Computed properties of BeSc3PS4 (P-43m)

The formula and the starting structure were drawn at random, so another structure may well be more stable.

VASP relaxed the cell in PBE, with PBE PAW potentials (Be, P, S, Sc_sv), a 450 eV cutoff, Gaussian smearing of 0.02 eV. That geometry also served for G0W0@PBE (VASP). A copy was also relaxed with the machine-learned potential PET-OMat-S.

Computing times, on virtual CPUs of a shared server
Method | k-points | One run
PBE (VASP) | 4×4×4 | 75 s on 1 CPU
revTPSS (VASP) | 4×4×4 | 4.6 min on 2 CPUs
HSE06 (VASP) | 3×3×3 | 11 min on 2 CPUs
G0W0@PBE (VASP) | 2×2×2 | 7.6 min on 12 CPUs
PET-OMat-S | n/a | under 1 s on 1 CPU
One run is the wall time to compute the 9-atom cell from scratch, at fixed geometry with those k-points, plus any analysis of its bands, orbitals and charges, which differs between methods.

The G0W0@PBE gap is rough, as its k-mesh is coarse. The formation energy's elemental references include orthorhombic P and the S8 molecule.

data_BeSc3PS4
_symmetry_space_group_name_H-M 'P-43m'
_symmetry_Int_Tables_number 215
_cell_length_a 5.618
_cell_length_b 5.618
_cell_length_c 5.618
_cell_angle_alpha 90
_cell_angle_beta 90
_cell_angle_gamma 90
loop_
_atom_site_label
_atom_site_fract_x
_atom_site_fract_y
_atom_site_fract_z
Be1 0.5 0.5 0.5
P1 0 0 0
S1 0.2921 0.2921 0.2921
Sc1 0 0 0.5

At 0 K, PBE finds no imaginary vibration at the zone centre, though PET-OMat-S finds it unstable, with imaginary vibration in a supercell of 72 atoms (down to 47i cm⁻¹).

Property | PBE | G0W0@PBE | PET-OMat-S
Band gap (eV) | 1.31 | 2.29 | n/a
Formation energy (eV/atom) | −1.388 | n/a | −1.350
Volume per atom (Å³) | 19.70 | n/a | 19.89
Mean static permittivity | 14.8 | n/a | n/a
Bulk modulus (GPa) | 81 | n/a | 76

In PBE the gap is direct; the valence edge is mainly Sc d, S p and P p; the conduction edge is mainly Sc d. LDA in the program GPAW has no result, as it didn't converge within the allowed steps.